Relaxed structures: Im-3m Li(110) on P4/mbm V3B2(201)

11 cells of Li(110) on 2 of V3B2(201), with [1-13] along [010]; the film is strained by +1.6% and −1.1% in the plane and +0.1% along its normal. The learned potential PET-MAD placed the film on the substrate, for up to three pairs of terminations. DFT then relaxed up to 6 Å on each side of the interface, with the rest of the substrate held and the rest of the film rigid, and the same atoms of each slab alone.

The interface (B48Li55V72), relaxed in r2SCAN+rVV10:
175
Lattice="5.6981 0 0 0 16.5564 0 0 0 35.84" pbc="T T F"
B 2.177 2.188 6.639
B 0.673 6.328 6.64
B 2.177 10.467 6.639
B 0.673 14.607 6.64
V 1.088 0.287 6.843
V 1.763 4.426 6.842
V 1.088 8.565 6.843
V 1.763 12.704 6.842
V 0.043 2.614 6.992
V 2.804 6.752 6.994
V 0.043 10.892 6.992
V 2.804 15.031 6.994
B 3.49 3.068 7.346
B 5.056 7.209 7.347
B 3.49 11.347 7.346
B 5.056 15.487 7.347
V 3.809 0.863 7.389
V 4.736 5.003 7.39
V 3.809 9.141 7.389
V 4.736 13.281 7.39
B 0.621 4.132 8.646
B 2.229 8.27 8.646
B 0.621 12.41 8.646
B 2.229 16.548 8.646
V 1.838 2.246 8.842
V 1.01 6.385 8.842
V 1.838 10.525 8.842
V 1.01 14.663 8.842
V 5.696 0.453 9.055
V 2.852 4.592 9.055
V 5.696 8.731 9.055
V 2.852 12.87 9.055
V 4.674 2.784 9.366
V 3.873 6.923 9.366
V 4.674 11.062 9.366
V 3.873 15.201 9.366
B 3.483 0.875 9.552
B 5.063 5.014 9.553
B 3.483 9.154 9.552
B 5.063 13.292 9.553
B 0.627 1.96 10.693
B 2.223 6.099 10.693
B 0.627 10.239 10.693
B 2.223 14.377 10.693
V 1.834 0.047 10.866
V 1.015 4.186 10.867
V 1.834 8.325 10.866
V 1.015 12.464 10.867
V 2.852 2.399 11.155
V 5.696 6.537 11.155
V 2.852 10.677 11.155
V 5.696 14.816 11.155
V 4.681 0.606 11.441
V 3.866 4.745 11.441
V 4.681 8.884 11.441
V 3.866 13.024 11.441
B 5.066 2.83 11.603
B 3.481 6.969 11.603
B 5.066 11.108 11.603
B 3.481 15.247 11.603
B 2.218 3.919 12.756
B 0.634 8.062 12.755
B 2.215 12.2 12.762
B 0.634 16.337 12.762
V 1.012 2.007 12.923
V 1.843 6.148 12.915
V 1.008 10.288 12.921
V 1.84 14.425 12.926
V 2.853 0.216 13.214
V 0.002 4.354 13.203
V 2.85 8.497 13.206
V 5.696 12.635 13.213
V 3.864 2.566 13.503
V 4.689 6.708 13.492
V 3.86 10.847 13.503
V 4.686 14.985 13.509
B 5.073 0.654 13.676
B 3.478 4.793 13.662
B 5.07 8.933 13.667
B 3.475 13.072 13.677
B 2.218 1.744 14.82
B 0.644 5.883 14.799
B 2.208 10.021 14.815
B 0.638 14.16 14.825
V 1.824 3.973 14.991
V 1.035 8.111 14.988
V 1.812 12.248 15.005
V 1.037 16.388 15.006
V 0.004 2.174 15.306
V 2.855 6.311 15.286
V 5.69 10.449 15.298
V 2.854 14.589 15.311
V 4.692 4.518 15.521
V 3.861 8.656 15.543
V 3.87 0.383 15.56
V 4.68 12.796 15.56
B 3.474 2.627 15.721
B 5.087 6.766 15.688
B 3.46 10.901 15.714
B 5.083 15.04 15.724
V 1.874 1.77 16.993
B 0.641 3.679 17.001
V 0.98 5.9 16.965
B 2.228 7.79 17.01
V 1.858 10.025 16.986
B 0.605 11.934 17.009
V 0.985 14.173 17.003
B 2.242 16.092 17.007
V 5.685 8.318 17.336
V 5.684 0.016 17.363
V 2.897 4.179 17.354
V 2.857 12.429 17.37
V 4.001 6.481 17.501
V 4.548 10.599 17.537
V 4.606 2.352 17.552
V 3.978 14.753 17.552
B 5.04 4.576 17.701
B 3.517 0.446 17.787
B 3.507 8.673 17.778
B 5.031 12.829 17.794
Li 0.854 3.989 19.246
Li 1.95 7.164 19.265
Li 0.702 11.582 19.277
Li 2.079 15.956 19.251
Li 2.603 2.037 19.619
Li 2.624 9.842 19.617
Li 0.218 14.182 19.647
Li 4.783 0.405 19.81
Li 4.042 4.891 19.776
Li 4.875 8.356 19.814
Li 3.667 12.661 19.826
Li 0.235 2.437 21.858
Li 0.818 5.626 21.899
Li 2.598 14.528 21.86
Li 4.494 10.241 22.023
Li 3.81 7.029 22.122
Li 1.327 8.675 22.095
Li 1.907 11.635 22.109
Li 3.276 3.838 22.181
Li 5.669 15.928 22.205
Li 2.902 0.85 22.261
Li 5.125 13.046 22.312
Li 1.376 0.224 24.557
Li 4.484 1.729 24.557
Li 1.894 3.235 24.557
Li 5.002 4.74 24.557
Li 2.412 6.245 24.557
Li 5.52 7.75 24.557
Li 2.93 9.255 24.557
Li 0.34 10.76 24.557
Li 3.448 12.265 24.557
Li 0.858 13.77 24.557
Li 3.966 15.275 24.557
Li 2.936 0.967 26.976
Li 0.346 2.473 26.976
Li 3.454 3.978 26.976
Li 0.864 5.483 26.976
Li 3.972 6.988 26.976
Li 1.382 8.493 26.976
Li 4.49 9.998 26.976
Li 1.9 11.503 26.976
Li 5.008 13.008 26.976
Li 2.418 14.514 26.976
Li 5.526 16.019 26.976
Li 1.378 0.22 29.341
Li 4.486 1.725 29.341
Li 1.896 3.23 29.341
Li 5.004 4.735 29.341
Li 2.414 6.24 29.341
Li 5.522 7.745 29.341
Li 2.932 9.251 29.341
Li 0.342 10.756 29.341
Li 3.45 12.261 29.341
Li 0.86 13.766 29.341
Li 3.968 15.271 29.341

The strained slab of Im-3m Li(110) alone (Li55), relaxed in r2SCAN+rVV10:
55
Lattice="5.6981 0 0 0 16.5564 0 0 0 23.04" pbc="T T F"
Li 1.416 0.23 6.739
Li 4.524 1.735 6.739
Li 1.934 3.24 6.739
Li 5.042 4.745 6.739
Li 2.452 6.251 6.739
Li 5.56 7.756 6.739
Li 2.97 9.261 6.739
Li 0.38 10.766 6.739
Li 3.488 12.271 6.739
Li 0.898 13.776 6.739
Li 4.006 15.281 6.739
Li 2.972 0.98 9.102
Li 0.382 2.485 9.102
Li 3.49 3.99 9.102
Li 0.9 5.495 9.102
Li 4.008 7.001 9.102
Li 1.419 8.506 9.102
Li 4.527 10.011 9.102
Li 1.936 11.516 9.102
Li 5.045 13.021 9.102
Li 2.454 14.526 9.102
Li 5.562 16.031 9.102
Li 1.415 0.233 11.517
Li 4.523 1.738 11.517
Li 1.933 3.243 11.517
Li 5.041 4.748 11.517
Li 2.451 6.253 11.517
Li 5.559 7.759 11.517
Li 2.969 9.264 11.517
Li 0.379 10.769 11.517
Li 3.487 12.274 11.517
Li 0.897 13.779 11.517
Li 4.005 15.284 11.517
Li 2.975 0.976 13.936
Li 0.385 2.481 13.936
Li 3.493 3.986 13.936
Li 0.903 5.492 13.936
Li 4.011 6.997 13.936
Li 1.421 8.502 13.936
Li 4.529 10.007 13.936
Li 1.939 11.512 13.936
Li 5.047 13.017 13.936
Li 2.457 14.522 13.936
Li 5.565 16.027 13.936
Li 1.417 0.229 16.301
Li 4.525 1.734 16.301
Li 1.935 3.239 16.301
Li 5.043 4.744 16.301
Li 2.453 6.249 16.301
Li 5.561 7.754 16.301
Li 2.971 9.259 16.301
Li 0.381 10.765 16.301
Li 3.489 12.27 16.301
Li 0.899 13.775 16.301
Li 4.007 15.28 16.301
